Relaxed structures from a DFT study of CHCHO adsorbed on Ir(111)

They can include metastable forms and reference structures, such as a clean host or a free molecule. Learned potentials proposed many of the starting structures, and made any amorphous part.

A slab (C2H2Ir96O), relaxed in rev-vdW-DF2 with the first 64 atoms held:
101
Lattice="10.9144 0 0 -5.4572 9.4522 0 0 0 27.5" pbc="T T F"
Ir 1.364 0.788 6
Ir 4.093 0.788 6
Ir 6.822 0.788 6
Ir 9.55 0.788 6
Ir 0 3.151 6
Ir 2.729 3.151 6
Ir 5.457 3.151 6
Ir 8.186 3.151 6
Ir -1.364 5.514 6
Ir 1.364 5.514 6
Ir 4.093 5.514 6
Ir 6.822 5.514 6
Ir -2.729 7.877 6
Ir 0 7.877 6
Ir 2.729 7.877 6
Ir 5.457 7.877 6
Ir 0 0 8.228
Ir 2.729 0 8.228
Ir 5.457 0 8.228
Ir 8.186 0 8.228
Ir -1.364 2.363 8.228
Ir 1.364 2.363 8.228
Ir 4.093 2.363 8.228
Ir 6.822 2.363 8.228
Ir -2.729 4.726 8.228
Ir 0 4.726 8.228
Ir 2.729 4.726 8.228
Ir 5.457 4.726 8.228
Ir -4.093 7.089 8.228
Ir -1.364 7.089 8.228
Ir 1.364 7.089 8.228
Ir 4.093 7.089 8.228
Ir 0 1.575 10.456
Ir 2.729 1.575 10.456
Ir 5.457 1.575 10.456
Ir 8.186 1.575 10.456
Ir -1.364 3.938 10.456
Ir 1.364 3.938 10.456
Ir 4.093 3.938 10.456
Ir 6.822 3.938 10.456
Ir -2.729 6.301 10.456
Ir 0 6.301 10.456
Ir 2.729 6.301 10.456
Ir 5.457 6.301 10.456
Ir -4.093 8.665 10.456
Ir -1.364 8.665 10.456
Ir 1.364 8.665 10.456
Ir 4.093 8.665 10.456
Ir 1.364 0.788 12.684
Ir 4.093 0.788 12.684
Ir 6.822 0.788 12.684
Ir 9.55 0.788 12.684
Ir 0 3.151 12.684
Ir 2.729 3.151 12.684
Ir 5.457 3.151 12.684
Ir 8.186 3.151 12.684
Ir -1.364 5.514 12.684
Ir 1.364 5.514 12.684
Ir 4.093 5.514 12.684
Ir 6.822 5.514 12.684
Ir -2.729 7.877 12.684
Ir 0 7.877 12.684
Ir 2.729 7.877 12.684
Ir 5.457 7.877 12.684
Ir -1.361 2.363 14.89
Ir 1.367 2.359 14.902
Ir 4.098 2.358 14.896
Ir 6.827 2.358 14.897
Ir -2.719 4.733 14.906
Ir 0.005 4.732 14.902
Ir 2.73 4.725 14.898
Ir 5.466 4.725 14.898
Ir -4.078 7.085 14.906
Ir -1.361 7.087 14.927
Ir 1.354 7.079 14.906
Ir 4.095 7.079 14.909
Ir -5.449 9.439 14.896
Ir -2.716 9.442 14.916
Ir -0.005 9.441 14.918
Ir 2.727 9.438 14.893
Ir -1.349 3.865 17.049
Ir 0.012 1.55 17.078
Ir 2.731 1.592 17.073
Ir 5.482 1.589 17.074
Ir 8.198 1.551 17.078
Ir 1.383 3.922 17.083
Ir 4.107 3.933 17.081
Ir 6.827 3.925 17.081
Ir 2.733 6.289 17.083
Ir 5.48 6.285 17.081
Ir -4.103 8.655 17.076
Ir -1.357 8.707 17.14
Ir 1.399 8.653 17.073
Ir 4.103 8.654 17.081
Ir -2.714 6.282 17.183
Ir 0.013 6.279 17.184
C -1.347 6.198 18.813
O -1.345 8.556 19.212
H -1.348 5.272 19.405
C -1.346 7.363 19.64
H -1.344 7.259 20.74

A slab (C2H2Ir96O), relaxed in rev-vdW-DF2 with the first 64 atoms held:
101
Lattice="10.9144 0 0 -5.4572 9.4522 0 0 0 27.5" pbc="T T F"
Ir 1.364 0.788 6
Ir 4.093 0.788 6
Ir 6.822 0.788 6
Ir 9.55 0.788 6
Ir 0 3.151 6
Ir 2.729 3.151 6
Ir 5.457 3.151 6
Ir 8.186 3.151 6
Ir -1.364 5.514 6
Ir 1.364 5.514 6
Ir 4.093 5.514 6
Ir 6.822 5.514 6
Ir -2.729 7.877 6
Ir 0 7.877 6
Ir 2.729 7.877 6
Ir 5.457 7.877 6
Ir 0 0 8.228
Ir 2.729 0 8.228
Ir 5.457 0 8.228
Ir 8.186 0 8.228
Ir -1.364 2.363 8.228
Ir 1.364 2.363 8.228
Ir 4.093 2.363 8.228
Ir 6.822 2.363 8.228
Ir -2.729 4.726 8.228
Ir 0 4.726 8.228
Ir 2.729 4.726 8.228
Ir 5.457 4.726 8.228
Ir -4.093 7.089 8.228
Ir -1.364 7.089 8.228
Ir 1.364 7.089 8.228
Ir 4.093 7.089 8.228
Ir 0 1.575 10.456
Ir 2.729 1.575 10.456
Ir 5.457 1.575 10.456
Ir 8.186 1.575 10.456
Ir -1.364 3.938 10.456
Ir 1.364 3.938 10.456
Ir 4.093 3.938 10.456
Ir 6.822 3.938 10.456
Ir -2.729 6.301 10.456
Ir 0 6.301 10.456
Ir 2.729 6.301 10.456
Ir 5.457 6.301 10.456
Ir -4.093 8.665 10.456
Ir -1.364 8.665 10.456
Ir 1.364 8.665 10.456
Ir 4.093 8.665 10.456
Ir 1.364 0.788 12.684
Ir 4.093 0.788 12.684
Ir 6.822 0.788 12.684
Ir 9.55 0.788 12.684
Ir 0 3.151 12.684
Ir 2.729 3.151 12.684
Ir 5.457 3.151 12.684
Ir 8.186 3.151 12.684
Ir -1.364 5.514 12.684
Ir 1.364 5.514 12.684
Ir 4.093 5.514 12.684
Ir 6.822 5.514 12.684
Ir -2.729 7.877 12.684
Ir 0 7.877 12.684
Ir 2.729 7.877 12.684
Ir 5.457 7.877 12.684
Ir 5.454 0.002 14.908
Ir 8.183 0.01 14.895
Ir -1.364 2.37 14.911
Ir 1.368 2.361 14.897
Ir 4.101 2.364 14.9
Ir 6.827 2.374 14.91
Ir -0.006 4.723 14.91
Ir 2.731 4.725 14.903
Ir 5.472 4.72 14.905
Ir 8.181 4.728 14.907
Ir -4.081 7.079 14.905
Ir -1.371 7.079 14.91
Ir 1.355 7.087 14.895
Ir 4.097 7.087 14.894
Ir -2.725 9.445 14.9
Ir -5.455 9.451 14.903
Ir 0.023 1.548 17.08
Ir 2.745 1.566 17.081
Ir 5.469 1.582 17.084
Ir 8.191 1.554 17.076
Ir -1.302 3.902 17.105
Ir 1.399 3.932 17.08
Ir 4.096 3.929 17.082
Ir 0.021 6.307 17.076
Ir 2.725 6.304 17.08
Ir 5.41 6.329 17.056
Ir -4.084 8.666 17.082
Ir -1.364 8.652 17.084
Ir 1.37 8.662 17.079
Ir 4.089 8.667 17.08
Ir 6.827 3.947 17.19
Ir -2.734 6.293 17.189
C 7.471 5.136 18.793
H -1.48 3.99 18.887
H 6.708 5.579 19.451
C -2.371 4.551 19.582
O -2.149 4.483 20.753
